Relaxed structures from a DFT study of these cases:
- a 2-atom In cluster on hydroxylated α-Al2O3(0001), with 15.3 bridging OH per nm²
- a single In adatom on hydroxylated α-Al2O3(0001), with 15.3 bridging OH per nm²
- a 3-atom In cluster on hydroxylated α-Al2O3(0001), with 15.3 bridging OH per nm²
- a 4-atom In cluster on hydroxylated α-Al2O3(0001), with 15.3 bridging OH per nm²
- a 5-atom In cluster on hydroxylated α-Al2O3(0001), with 15.3 bridging OH per nm²
- a 6-atom In cluster on hydroxylated α-Al2O3(0001), with 15.3 bridging OH per nm²

They can include metastable forms and reference structures, such as a clean host or a free molecule. Learned potentials proposed many of the starting structures, and made any amorphous part.

A slab (Al49H21InO84, net moment 1 μB), relaxed in r2SCAN+rVV10 with the first 35 atoms held:
155
Lattice="12.5758 0 0 -6.2879 10.891 0 0 0 26" pbc="T T F"
Al 0.001 0 2
Al 8.085 1.556 2
Al 3.594 3.112 2
Al -0.897 4.668 2
Al 7.187 6.224 2
Al 2.696 7.78 2
Al -1.796 9.336 2
O 11.002 0.59 2.137
O 1.299 1.069 2.137
O 3.871 1.453 2.137
O 6.511 2.146 2.137
O 9.383 2.625 2.137
O -0.621 3.009 2.137
O 2.019 3.702 2.137
O 4.892 4.181 2.137
O 7.464 4.565 2.137
O -2.472 5.258 2.137
O 0.401 5.737 2.137
O 2.972 6.121 2.137
O 5.612 6.814 2.137
O -4.091 7.293 2.137
O -1.519 7.677 2.137
O 1.121 8.369 2.137
O 3.994 8.848 2.137
O 6.565 9.233 2.137
O -3.37 9.925 2.137
O -0.498 10.404 2.137
O 2.074 10.788 2.137
Al 5.39 1.038 3.002
Al 0.899 2.594 3.002
Al 8.984 4.149 3.002
Al 4.492 5.705 3.002
Al 0.001 7.261 3.002
Al -4.49 8.817 3.002
Al 3.594 10.373 3.002
Al 2.694 0.52 3.28
Al 10.78 2.075 3.28
Al 6.289 3.631 3.281
Al 1.798 5.187 3.28
Al -2.694 6.742 3.28
Al 5.39 8.298 3.281
Al 0.9 9.854 3.279
O 4.274 0.065 4.282
O 6.787 0.559 4.278
O 9.597 0.932 4.278
O -0.216 1.622 4.277
O 2.298 2.115 4.278
O 5.104 2.487 4.281
O 7.868 3.177 4.281
O 10.381 3.671 4.277
O 0.614 4.044 4.277
O 3.379 4.733 4.279
O 5.891 5.227 4.279
O 8.699 5.601 4.279
O -1.114 6.289 4.279
O 1.399 6.782 4.277
O 4.209 7.155 4.279
O 6.972 7.845 4.282
O -3.093 8.341 4.28
O -0.283 8.712 4.277
O 2.48 9.4 4.279
O 4.993 9.894 4.277
O -4.773 10.267 4.281
Al -0.001 0 5.148
Al -1.793 9.334 5.142
Al 8.086 1.554 5.154
Al 3.593 3.112 5.153
Al -0.898 4.666 5.151
Al 7.188 6.222 5.154
Al 2.698 7.777 5.152
Al 5.388 1.039 5.609
Al 0.895 2.597 5.609
Al 8.98 4.149 5.612
Al 4.49 5.705 5.613
Al 0.002 7.259 5.609
Al -4.495 8.819 5.613
Al 3.59 10.372 5.611
O 8.358 0.121 6.463
O 11.184 0.477 6.463
O 1.108 0.963 6.455
O 3.869 1.669 6.472
O 6.693 2.033 6.47
O 9.195 2.518 6.465
O -0.624 3.233 6.461
O 2.206 3.591 6.461
O 4.707 4.073 6.468
O 7.464 4.791 6.466
O -2.29 5.145 6.466
O 0.214 5.63 6.463
O 2.972 6.343 6.463
O 5.799 6.701 6.47
O 8.301 7.192 6.471
O -1.526 7.897 6.454
O 1.307 8.257 6.463
O 3.81 8.742 6.464
O 6.565 9.456 6.467
O -3.188 9.815 6.488
O -0.685 10.297 6.464
Al 2.677 0.526 7.384
Al 10.779 2.072 7.388
Al 6.292 3.629 7.392
Al 1.798 5.184 7.39
Al -2.695 6.737 7.385
Al 5.39 8.296 7.393
Al 0.908 9.85 7.394
Al 12.55 0.017 7.716
Al 8.063 1.574 7.727
Al 3.573 3.132 7.726
Al -0.921 4.685 7.721
Al 7.165 6.245 7.727
Al 2.675 7.798 7.723
Al -1.798 9.333 7.697
O -0.265 8.874 8.55
O 6.929 0.444 8.605
H 4.87 0.62 8.591
O 9.605 1.098 8.565
O -0.424 1.542 8.617
O 2.433 2.003 8.577
H 0.325 2.162 8.636
O 5.113 2.651 8.574
O 7.663 3.097 8.628
O -2.049 3.555 8.605
O 0.62 4.212 8.566
O 3.169 4.651 8.628
O 6.042 5.109 8.611
O 8.709 5.781 8.573
O -1.318 6.212 8.618
O 1.544 6.667 8.602
H -0.555 6.816 8.64
O 4.215 7.321 8.569
O 6.762 7.764 8.632
O -2.91 8.236 8.648
O 2.278 9.321 8.622
O 5.141 9.779 8.608
O -4.769 10.458 8.592
O -2.171 10.884 8.629
H 8.42 3.707 8.655
H 3.917 5.271 8.658
H 7.508 8.385 8.677
H 3.031 9.935 8.651
H -1.669 3.277 9.442
H 6.429 4.831 9.444
H 1.911 6.398 9.447
H -2.443 7.885 9.416
H 5.525 9.51 9.446
H 7.277 0.15 9.451
H 9.775 1.334 9.476
H 2.636 1.792 9.498
H 5.26 2.926 9.479
H 0.785 4.458 9.476
H 8.868 6.046 9.479
H 4.377 7.577 9.476
H -0.143 9.065 9.486
H -4.71 10.831 9.484
In -2.459 10.463 10.98

A slab (Al49H21InO84, net moment 1 μB), relaxed in r2SCAN+rVV10 with the first 35 atoms held:
155
Lattice="12.5758 0 0 -6.2879 10.891 0 0 0 26" pbc="T T F"
Al 0.001 0 2
Al 8.085 1.556 2
Al 3.594 3.112 2
Al -0.897 4.668 2
Al 7.187 6.224 2
Al 2.696 7.78 2
Al -1.796 9.336 2
O 11.002 0.59 2.137
O 1.299 1.069 2.137
O 3.871 1.453 2.137
O 6.511 2.146 2.137
O 9.383 2.625 2.137
O -0.621 3.009 2.137
O 2.019 3.702 2.137
O 4.892 4.181 2.137
O 7.464 4.565 2.137
O -2.472 5.258 2.137
O 0.401 5.737 2.137
O 2.972 6.121 2.137
O 5.612 6.814 2.137
O -4.091 7.293 2.137
O -1.519 7.677 2.137
O 1.121 8.369 2.137
O 3.994 8.848 2.137
O 6.565 9.233 2.137
O -3.37 9.925 2.137
O -0.498 10.404 2.137
O 2.074 10.788 2.137
Al 5.39 1.038 3.002
Al 0.899 2.594 3.002
Al 8.984 4.149 3.002
Al 4.492 5.705 3.002
Al 0.001 7.261 3.002
Al -4.49 8.817 3.002
Al 3.594 10.373 3.002
Al 2.695 0.519 3.281
Al 10.78 2.075 3.282
Al 6.289 3.631 3.281
Al 1.797 5.186 3.281
Al -2.694 6.742 3.281
Al 5.392 8.299 3.281
Al 0.898 9.855 3.28
O 4.275 0.066 4.277
O 6.79 0.559 4.278
O 9.596 0.931 4.281
O -0.217 1.621 4.282
O 2.296 2.116 4.277
O 5.106 2.489 4.277
O 7.87 3.177 4.28
O 10.382 3.67 4.279
O 0.614 4.046 4.279
O 3.377 4.733 4.28
O 5.891 5.226 4.277
O 8.701 5.6 4.279
O -1.113 6.289 4.282
O 1.399 6.785 4.28
O 4.209 7.156 4.277
O 6.971 7.844 4.28
O -3.092 8.338 4.276
O -0.282 8.711 4.281
O 2.477 9.4 4.282
O 4.991 9.894 4.279
O -4.776 10.268 4.278
Al 2.698 7.778 5.141
Al -1.798 9.335 5.148
Al 8.084 1.556 5.154
Al 3.594 3.11 5.151
Al -0.897 4.667 5.153
Al 7.189 6.221 5.152
Al -6.286 10.889 5.154
Al 5.386 1.041 5.61
Al 0.895 2.592 5.612
Al 8.982 4.149 5.614
Al 4.494 5.702 5.61
Al -0.004 7.264 5.614
Al -4.495 8.816 5.612
Al 3.592 10.375 5.611
O 8.36 0.113 6.473
O 11.184 0.477 6.471
O 1.111 0.963 6.466
O 3.867 1.677 6.461
O 6.698 2.035 6.462
O 9.199 2.517 6.469
O -0.62 3.235 6.467
O 2.201 3.589 6.467
O 4.705 4.074 6.464
O 7.463 4.787 6.464
O -2.286 5.145 6.47
O 0.217 5.638 6.472
O 2.965 6.341 6.455
O 5.799 6.701 6.463
O 8.301 7.186 6.465
O -1.52 7.9 6.466
O 1.304 8.259 6.489
O 3.807 8.741 6.464
O 6.562 9.456 6.463
O -3.188 9.812 6.463
O -0.689 10.297 6.455
Al 2.694 0.516 7.388
Al 10.784 2.074 7.393
Al 6.29 3.627 7.391
Al 1.796 5.18 7.383
Al -2.695 6.74 7.394
Al 5.401 8.295 7.395
Al 0.879 9.861 7.384
Al 12.555 0.019 7.729
Al 8.065 1.576 7.729
Al 3.571 3.129 7.722
Al -0.919 4.69 7.727
Al 7.166 6.242 7.724
Al 2.695 7.778 7.696
Al -1.823 9.352 7.717
O 6.923 0.446 8.577
H 4.816 0.606 8.636
O 9.605 1.095 8.575
O -0.421 1.542 8.629
O 2.441 2.001 8.604
O 5.111 2.655 8.566
O 7.659 3.094 8.63
O -2.043 3.554 8.611
O 0.625 4.229 8.575
O 3.174 4.658 8.618
O 6.034 5.112 8.601
H 3.939 5.259 8.638
O 8.706 5.764 8.568
O -1.324 6.209 8.632
O 4.228 7.319 8.55
O 6.77 7.766 8.622
O -2.945 8.224 8.607
H 7.524 8.378 8.649
O -0.278 8.899 8.588
O 2.32 9.328 8.632
O 5.132 9.78 8.605
H 3.072 9.955 8.6
O -4.767 10.433 8.564
O -2.221 10.877 8.617
H 0.336 2.151 8.656
H 8.407 3.715 8.659
O 1.587 6.683 8.658
H -0.582 6.834 8.677
H 2.812 1.726 9.445
H -1.657 3.277 9.446
H 2.07 6.317 9.409
H 7.116 0.228 9.498
H 9.755 1.363 9.482
H 5.28 2.892 9.478
H 0.78 4.503 9.479
H 6.391 4.848 9.452
H 8.873 6.012 9.477
H 4.345 7.508 9.487
H -2.569 7.96 9.45
H -0.213 9.255 9.488
H 5.476 9.489 9.454
H -4.592 10.658 9.477
In 1.991 8.832 10.954

A slab (Al49H21InO84, net moment 1 μB), relaxed in PBEsol with the first 35 atoms held:
155
Lattice="12.5758 0 0 -6.2879 10.891 0 0 0 26" pbc="T T F"
Al 0.001 0 2
Al 8.085 1.556 2
Al 3.594 3.112 2
Al -0.897 4.668 2
Al 7.187 6.224 2
Al 2.696 7.78 2
Al -1.796 9.336 2
O 11.002 0.59 2.137
O 1.299 1.069 2.137
O 3.871 1.453 2.137
O 6.511 2.146 2.137
O 9.383 2.625 2.137
O -0.621 3.009 2.137
O 2.019 3.702 2.137
O 4.892 4.181 2.137
O 7.464 4.565 2.137
O -2.472 5.258 2.137
O 0.401 5.737 2.137
O 2.972 6.121 2.137
O 5.612 6.814 2.137
O -4.091 7.293 2.137
O -1.519 7.677 2.137
O 1.121 8.369 2.137
O 3.994 8.848 2.137
O 6.565 9.233 2.137
O -3.37 9.925 2.137
O -0.498 10.404 2.137
O 2.074 10.788 2.137
Al 5.39 1.038 3.002
Al 0.899 2.594 3.002
Al 8.984 4.149 3.002
Al 4.492 5.705 3.002
Al 0.001 7.261 3.002
Al -4.49 8.817 3.002
Al 3.594 10.373 3.002
Al 2.695 0.519 3.292
Al 10.78 2.075 3.294
Al 6.289 3.631 3.293
Al 1.797 5.186 3.293
Al -2.694 6.742 3.293
Al 5.392 8.299 3.292
Al 0.898 9.855 3.292
O 4.273 0.068 4.287
O 6.788 0.557 4.288
O 9.598 0.931 4.291
O -0.218 1.623 4.291
O 2.295 2.114 4.287
O 5.108 2.489 4.287
O 7.868 3.179 4.29
O 10.381 3.668 4.289
O 0.617 4.046 4.289
O 3.376 4.735 4.29
O 5.889 5.225 4.287
O 8.703 5.6 4.288
O -1.114 6.291 4.292
O 1.397 6.783 4.29
O 4.211 7.156 4.287
O 6.969 7.846 4.29
O -3.093 8.336 4.286
O -0.279 8.711 4.291
O 2.475 9.403 4.292
O 4.989 9.892 4.288
O -4.774 10.268 4.287
Al 8.084 1.556 5.167
Al 3.594 3.11 5.164
Al -0.898 4.667 5.166
Al 7.189 6.221 5.165
Al 2.698 7.779 5.154
Al -1.798 9.335 5.162
Al -6.287 10.889 5.166
Al 5.386 1.041 5.622
Al 0.894 2.593 5.624
Al 8.98 4.149 5.626
Al 4.493 5.703 5.622
Al -0.004 7.265 5.627
Al -4.496 8.816 5.624
Al 3.591 10.374 5.624
O 8.358 0.115 6.491
O 11.184 0.478 6.489
O 1.11 0.963 6.483
O 3.866 1.678 6.478
O 6.697 2.036 6.481
O 9.198 2.517 6.487
O -0.621 3.237 6.484
O 2.201 3.589 6.486
O 4.704 4.074 6.482
O 7.461 4.788 6.481
O -2.287 5.145 6.489
O 0.216 5.638 6.491
O 2.963 6.341 6.473
O 5.797 6.702 6.483
O 8.3 7.185 6.482
O -1.522 7.901 6.484
O 1.304 8.259 6.508
O 3.808 8.739 6.481
O 6.561 9.458 6.481
O -3.189 9.812 6.481
O -0.69 10.296 6.474
Al 2.694 0.517 7.407
Al 10.784 2.075 7.412
Al 6.289 3.628 7.41
Al 1.795 5.181 7.404
Al -2.696 6.74 7.413
Al 5.4 8.296 7.418
Al 0.879 9.862 7.407
Al 3.568 3.131 7.749
Al 2.695 7.779 7.723
Al -1.826 9.355 7.745
Al 12.553 0.02 7.755
Al 8.062 1.577 7.757
Al -0.922 4.692 7.754
Al 7.163 6.244 7.751
O 6.905 0.446 8.606
O 9.607 1.081 8.602
O 2.435 1.997 8.64
O 5.112 2.643 8.596
O -2.046 3.549 8.649
O 0.628 4.214 8.6
O 3.179 4.669 8.65
O 6.028 5.107 8.637
O 8.707 5.748 8.597
O 4.23 7.305 8.581
O -2.952 8.219 8.643
O -0.277 8.885 8.62
O 5.124 9.778 8.638
H 3.09 9.978 8.631
O -4.765 10.418 8.592
O -2.218 10.888 8.648
H 4.835 0.622 8.651
O -0.416 1.551 8.661
H 0.357 2.165 8.675
O 7.663 3.104 8.662
H 8.423 3.735 8.678
H 3.958 5.278 8.657
O -1.322 6.219 8.664
O 1.587 6.68 8.702
H -0.57 6.855 8.694
O 6.775 7.777 8.654
H 7.541 8.399 8.668
O 2.326 9.339 8.656
H 2.123 6.283 9.418
H 7.113 0.202 9.53
H 9.756 1.386 9.508
H 2.867 1.682 9.452
H 5.279 2.923 9.506
H -1.599 3.231 9.452
H 0.785 4.519 9.504
H 6.445 4.807 9.461
H 8.874 6.038 9.504
H 4.321 7.534 9.525
H -2.519 7.919 9.46
H -0.2 9.26 9.526
H 5.512 9.451 9.468
H -4.59 10.684 9.505
In 1.948 8.79 10.964

A slab (Al49H21InO84, net moment 1 μB), relaxed in rev-vdW-DF2 with the first 35 atoms held:
155
Lattice="12.5758 0 0 -6.2879 10.891 0 0 0 26" pbc="T T F"
Al 0.001 0 2
Al 8.085 1.556 2
Al 3.594 3.112 2
Al -0.897 4.668 2
Al 7.187 6.224 2
Al 2.696 7.78 2
Al -1.796 9.336 2
O 11.002 0.59 2.137
O 1.299 1.069 2.137
O 3.871 1.453 2.137
O 6.511 2.146 2.137
O 9.383 2.625 2.137
O -0.621 3.009 2.137
O 2.019 3.702 2.137
O 4.892 4.181 2.137
O 7.464 4.565 2.137
O -2.472 5.258 2.137
O 0.401 5.737 2.137
O 2.972 6.121 2.137
O 5.612 6.814 2.137
O -4.091 7.293 2.137
O -1.519 7.677 2.137
O 1.121 8.369 2.137
O 3.994 8.848 2.137
O 6.565 9.233 2.137
O -3.37 9.925 2.137
O -0.498 10.404 2.137
O 2.074 10.788 2.137
Al 5.39 1.038 3.002
Al 0.899 2.594 3.002
Al 8.984 4.149 3.002
Al 4.492 5.705 3.002
Al 0.001 7.261 3.002
Al -4.49 8.817 3.002
Al 3.594 10.373 3.002
Al 2.695 0.519 3.3
Al 10.78 2.075 3.302
Al 6.289 3.631 3.301
Al 1.797 5.186 3.301
Al -2.694 6.742 3.301
Al 5.392 8.299 3.3
Al 0.898 9.855 3.3
O 4.273 0.067 4.297
O 6.79 0.557 4.297
O 9.598 0.933 4.301
O -0.219 1.622 4.301
O 2.297 2.113 4.296
O 5.108 2.49 4.296
O 7.868 3.178 4.299
O 10.383 3.668 4.299
O 0.616 4.047 4.299
O 3.375 4.734 4.299
O 5.891 5.224 4.296
O 8.702 5.601 4.298
O -1.115 6.29 4.302
O 1.399 6.783 4.3
O 4.211 7.157 4.296
O 6.969 7.845 4.299
O -3.092 8.336 4.296
O -0.28 8.713 4.3
O 2.475 9.401 4.301
O 4.991 9.892 4.298
O -4.774 10.269 4.297
Al 8.084 1.556 5.181
Al 3.594 3.11 5.178
Al -0.897 4.667 5.181
Al 7.189 6.221 5.18
Al 2.699 7.778 5.169
Al -1.797 9.335 5.176
Al -6.286 10.889 5.182
Al 5.387 1.04 5.639
Al 0.895 2.592 5.641
Al 8.982 4.149 5.643
Al 4.494 5.703 5.639
Al -0.003 7.264 5.643
Al -4.495 8.816 5.641
Al 3.591 10.374 5.64
O 8.359 0.112 6.512
O 11.184 0.479 6.51
O 1.113 0.963 6.505
O 3.866 1.676 6.5
O 6.697 2.037 6.501
O 9.2 2.517 6.508
O -0.621 3.234 6.505
O 2.201 3.591 6.506
O 4.707 4.074 6.503
O 7.462 4.786 6.503
O -2.287 5.147 6.509
O 0.218 5.637 6.51
O 2.964 6.34 6.493
O 5.798 6.703 6.502
O 8.303 7.186 6.504
O -1.522 7.898 6.505
O 1.303 8.26 6.527
O 3.808 8.741 6.503
O 6.561 9.455 6.502
O -3.189 9.814 6.502
O -0.687 10.297 6.495
Al 2.696 0.516 7.435
Al 10.785 2.075 7.44
Al 6.291 3.627 7.438
Al 1.797 5.181 7.431
Al -2.694 6.74 7.441
Al 5.4 8.295 7.443
Al 0.882 9.86 7.435
Al 12.554 0.019 7.782
Al 8.064 1.577 7.781
Al 3.57 3.13 7.775
Al -0.92 4.691 7.78
Al 7.165 6.243 7.777
Al 2.692 7.78 7.751
Al -1.823 9.353 7.77
O 6.91 0.449 8.637
O 9.608 1.082 8.633
O 5.113 2.642 8.625
O 0.627 4.213 8.632
O 8.708 5.75 8.627
O 4.23 7.306 8.609
O -0.277 8.885 8.648
O -4.764 10.419 8.623
H 4.832 0.618 8.696
O -0.415 1.548 8.691
O 2.431 2.002 8.666
H 0.352 2.163 8.718
O 7.665 3.101 8.692
O -2.052 3.555 8.673
H 8.422 3.729 8.72
O 3.18 4.664 8.68
O 6.023 5.113 8.662
H 3.953 5.274 8.7
O -1.318 6.216 8.694
O 1.573 6.68 8.715
H -0.565 6.847 8.738
O 6.775 7.772 8.685
O -2.956 8.225 8.668
H 7.539 8.392 8.711
O 2.324 9.334 8.695
O 5.123 9.781 8.666
H 3.086 9.968 8.66
O -2.216 10.883 8.679
H 9.755 1.364 9.547
H 2.819 1.717 9.508
H 5.281 2.893 9.543
H -1.651 3.268 9.509
H 0.785 4.496 9.543
H 6.396 4.841 9.516
H 8.874 6.012 9.543
H 2.063 6.314 9.474
H -2.564 7.952 9.514
H 5.48 9.48 9.518
H -4.59 10.659 9.543
H 7.119 0.229 9.566
H 4.348 7.509 9.554
H -0.208 9.244 9.556
In 2.029 8.879 11.102

A slab (Al49H21In2O84, net moment 2 μB), relaxed in r2SCAN+rVV10 with the first 35 atoms held:
156
Lattice="12.5758 0 0 -6.2879 10.891 0 0 0 26" pbc="T T F"
Al 0.001 0 2
Al 8.085 1.556 2
Al 3.594 3.112 2
Al -0.897 4.668 2
Al 7.187 6.224 2
Al 2.696 7.78 2
Al -1.796 9.336 2
O 11.002 0.59 2.137
O 1.299 1.069 2.137
O 3.871 1.453 2.137
O 6.511 2.146 2.137
O 9.383 2.625 2.137
O -0.621 3.009 2.137
O 2.019 3.702 2.137
O 4.892 4.181 2.137
O 7.464 4.565 2.137
O -2.472 5.258 2.137
O 0.401 5.737 2.137
O 2.972 6.121 2.137
O 5.612 6.814 2.137
O -4.091 7.293 2.137
O -1.519 7.677 2.137
O 1.121 8.369 2.137
O 3.994 8.848 2.137
O 6.565 9.233 2.137
O -3.37 9.925 2.137
O -0.498 10.404 2.137
O 2.074 10.788 2.137
Al 5.39 1.038 3.002
Al 0.899 2.594 3.002
Al 8.984 4.149 3.002
Al 4.492 5.705 3.002
Al 0.001 7.261 3.002
Al -4.49 8.817 3.002
Al 3.594 10.373 3.002
Al 2.694 0.519 3.28
Al 10.78 2.075 3.281
Al 6.289 3.632 3.281
Al 1.797 5.187 3.28
Al -2.695 6.742 3.281
Al 5.391 8.298 3.281
Al 0.9 9.854 3.28
O 4.276 0.065 4.281
O 6.788 0.56 4.281
O 9.596 0.932 4.278
O -0.216 1.621 4.278
O 2.299 2.115 4.276
O 5.106 2.487 4.282
O 7.866 3.176 4.283
O 10.38 3.671 4.278
O 0.613 4.045 4.276
O 3.378 4.733 4.277
O 5.891 5.227 4.278
O 8.698 5.6 4.279
O -1.114 6.289 4.28
O 1.399 6.783 4.276
O 4.209 7.155 4.278
O 6.972 7.844 4.281
O -3.092 8.34 4.28
O -0.283 8.714 4.279
O 2.479 9.4 4.28
O 4.993 9.894 4.276
O -4.773 10.267 4.28
Al 3.591 3.113 5.147
Al 2.698 7.776 5.15
Al -1.796 9.334 5.147
Al 8.088 1.555 5.153
Al -0.898 4.666 5.153
Al 7.188 6.223 5.156
Al -6.287 10.889 5.152
Al 5.386 1.042 5.608
Al 0.892 2.595 5.609
Al 8.98 4.151 5.614
Al 4.491 5.705 5.612
Al -0.002 7.257 5.609
Al -4.493 8.818 5.616
Al 3.595 10.371 5.61
O 8.36 0.12 6.463
O 11.185 0.477 6.466
O 1.108 0.963 6.458
O 3.866 1.668 6.47
O 6.689 2.024 6.489
O 9.196 2.518 6.464
O -0.623 3.235 6.462
O 2.203 3.592 6.455
O 4.707 4.072 6.463
O 7.463 4.788 6.468
O -2.29 5.148 6.468
O 0.213 5.631 6.464
O 2.971 6.342 6.461
O 5.798 6.699 6.469
O 8.301 7.189 6.47
O -1.519 7.903 6.461
O 1.306 8.254 6.461
O 3.809 8.741 6.464
O 6.564 9.456 6.464
O -3.181 9.819 6.479
O -0.682 10.306 6.472
Al 2.674 0.522 7.388
Al 10.786 2.076 7.393
Al 6.289 3.632 7.397
Al 1.796 5.184 7.39
Al -2.694 6.742 7.397
Al 5.394 8.295 7.392
Al 0.906 9.844 7.367
Al 12.55 0.018 7.724
Al 8.077 1.577 7.723
Al 3.567 3.132 7.71
Al -0.922 4.689 7.726
Al 7.165 6.243 7.73
Al 2.677 7.79 7.72
Al -1.802 9.343 7.711
O 4.11 0.003 8.638
H 4.833 0.657 8.579
O 9.615 1.103 8.565
O -0.421 1.543 8.62
O 2.426 2.008 8.573
H 0.332 2.158 8.642
O 5.103 2.655 8.577
O 7.66 3.092 8.628
O -2.052 3.559 8.603
O 0.62 4.214 8.565
O 3.169 4.648 8.621
O 6.037 5.108 8.611
O 8.707 5.776 8.574
O -1.321 6.213 8.624
O 1.544 6.668 8.602
O 4.216 7.318 8.565
O 6.761 7.765 8.627
O -2.932 8.24 8.613
O -0.261 8.894 8.562
O 2.29 9.325 8.612
O 5.136 9.779 8.605
H 3.068 9.911 8.624
O -4.766 10.443 8.569
O 6.999 0.433 8.678
H 8.413 3.706 8.678
H 3.917 5.269 8.652
H -0.566 6.824 8.657
H 7.511 8.382 8.666
H 1.265 10.864 9.326
H 9.765 1.328 9.484
H 2.652 1.831 9.492
H 5.145 2.99 9.479
H -1.694 3.286 9.451
H 0.786 4.452 9.477
H 6.399 4.837 9.459
H 8.871 6.015 9.486
H 1.906 6.401 9.45
H 4.387 7.551 9.477
H -2.572 7.961 9.46
H -0.11 9.131 9.481
H 5.5 9.513 9.453
H -4.637 10.666 9.497
In -2.304 10.811 11.114
In 6.584 1.449 11.245

A slab (Al49H21In2O84, net moment 2 μB), relaxed in r2SCAN+rVV10 with the first 35 atoms held:
156
Lattice="12.5758 0 0 -6.2879 10.891 0 0 0 26" pbc="T T F"
Al 0.001 0 2
Al 8.085 1.556 2
Al 3.594 3.112 2
Al -0.897 4.668 2
Al 7.187 6.224 2
Al 2.696 7.78 2
Al -1.796 9.336 2
O 11.002 0.59 2.137
O 1.299 1.069 2.137
O 3.871 1.453 2.137
O 6.511 2.146 2.137
O 9.383 2.625 2.137
O -0.621 3.009 2.137
O 2.019 3.702 2.137
O 4.892 4.181 2.137
O 7.464 4.565 2.137
O -2.472 5.258 2.137
O 0.401 5.737 2.137
O 2.972 6.121 2.137
O 5.612 6.814 2.137
O -4.091 7.293 2.137
O -1.519 7.677 2.137
O 1.121 8.369 2.137
O 3.994 8.848 2.137
O 6.565 9.233 2.137
O -3.37 9.925 2.137
O -0.498 10.404 2.137
O 2.074 10.788 2.137
Al 5.39 1.038 3.002
Al 0.899 2.594 3.002
Al 8.984 4.149 3.002
Al 4.492 5.705 3.002
Al 0.001 7.261 3.002
Al -4.49 8.817 3.002
Al 3.594 10.373 3.002
Al 2.696 0.52 3.281
Al 10.779 2.074 3.28
Al 6.289 3.631 3.283
Al 1.798 5.186 3.281
Al -2.694 6.742 3.28
Al 5.391 8.298 3.281
Al 0.899 9.856 3.281
O 4.274 0.067 4.282
O 6.787 0.56 4.278
O 9.597 0.933 4.277
O -0.214 1.62 4.278
O 2.299 2.116 4.278
O 5.103 2.49 4.281
O 7.869 3.178 4.28
O 10.382 3.669 4.275
O 0.614 4.045 4.279
O 3.376 4.736 4.284
O 5.889 5.227 4.28
O 8.699 5.601 4.278
O -1.113 6.288 4.279
O 1.399 6.783 4.282
O 4.206 7.155 4.281
O 6.973 7.844 4.28
O -3.089 8.339 4.28
O -0.283 8.712 4.28
O 2.478 9.401 4.28
O 4.993 9.893 4.275
O -4.771 10.266 4.28
Al -0.9 4.665 5.146
Al -1.793 9.338 5.148
Al -6.286 10.887 5.147
Al 8.084 1.555 5.156
Al 3.594 3.112 5.157
Al 7.187 6.221 5.152
Al 2.696 7.782 5.15
Al 5.389 1.044 5.615
Al 0.897 2.591 5.61
Al 8.976 4.145 5.611
Al 4.488 5.707 5.616
Al 0.004 7.261 5.608
Al -4.487 8.816 5.611
Al 3.59 10.376 5.609
O 8.361 0.129 6.457
O 11.19 0.473 6.459
O 1.116 0.96 6.459
O 3.867 1.673 6.473
O 6.695 2.043 6.464
O 9.199 2.518 6.465
O -0.625 3.224 6.459
O 2.202 3.592 6.465
O 4.7 4.078 6.473
O 7.46 4.791 6.463
O -2.289 5.136 6.461
O 0.21 5.63 6.469
O 2.964 6.351 6.475
O 5.797 6.704 6.47
O 8.306 7.186 6.468
O -1.515 7.884 6.464
O 1.301 8.264 6.476
O 3.813 8.742 6.457
O 6.568 9.452 6.461
O -3.178 9.806 6.482
O -0.687 10.298 6.467
Al 2.693 0.517 7.386
Al 10.778 2.056 7.39
Al 6.288 3.634 7.401
Al 1.789 5.187 7.38
Al -2.69 6.724 7.387
Al 5.391 8.297 7.39
Al 0.909 9.885 7.402
Al 12.557 0.015 7.715
Al 8.068 1.591 7.734
Al 3.568 3.144 7.735
Al -0.934 4.646 7.713
Al 7.173 6.239 7.724
Al 2.688 7.819 7.715
Al -1.777 9.316 7.71
H 7.529 8.42 8.534
O 6.915 0.481 8.576
H 4.873 0.59 8.6
O 9.606 1.088 8.56
O -0.419 1.533 8.617
O 2.438 2.002 8.593
H 0.336 2.145 8.638
O 5.107 2.67 8.568
O 7.661 3.111 8.626
O 10.519 3.531 8.601
O 0.621 4.223 8.558
O 3.146 4.678 8.624
O 6.034 5.129 8.606
O 8.713 5.769 8.568
O -1.331 6.157 8.634
O 1.497 6.727 8.623
O 4.214 7.328 8.576
O 6.796 7.785 8.611
O -2.902 8.209 8.62
O -0.254 9.008 8.639
O 2.288 9.337 8.606
O 5.144 9.778 8.597
H 3.031 9.961 8.649
O -4.758 10.442 8.565
O -2.178 10.867 8.635
H 8.406 3.733 8.659
H 3.905 5.286 8.66
H -0.496 6.64 8.65
H 0.177 8.201 8.936
H -2.504 7.914 9.449
H 7.128 0.15 9.452
H 9.776 1.294 9.479
H 2.7 1.79 9.494
H 5.295 2.817 9.495
H -1.704 3.268 9.454
H 0.799 4.399 9.481
H 6.373 4.863 9.464
H 8.875 5.998 9.487
H 1.87 6.438 9.461
H 4.377 7.587 9.484
H 5.478 9.545 9.469
H -4.676 10.707 9.492
In -2.221 10.482 11.081
In -4.613 8.551 11.321
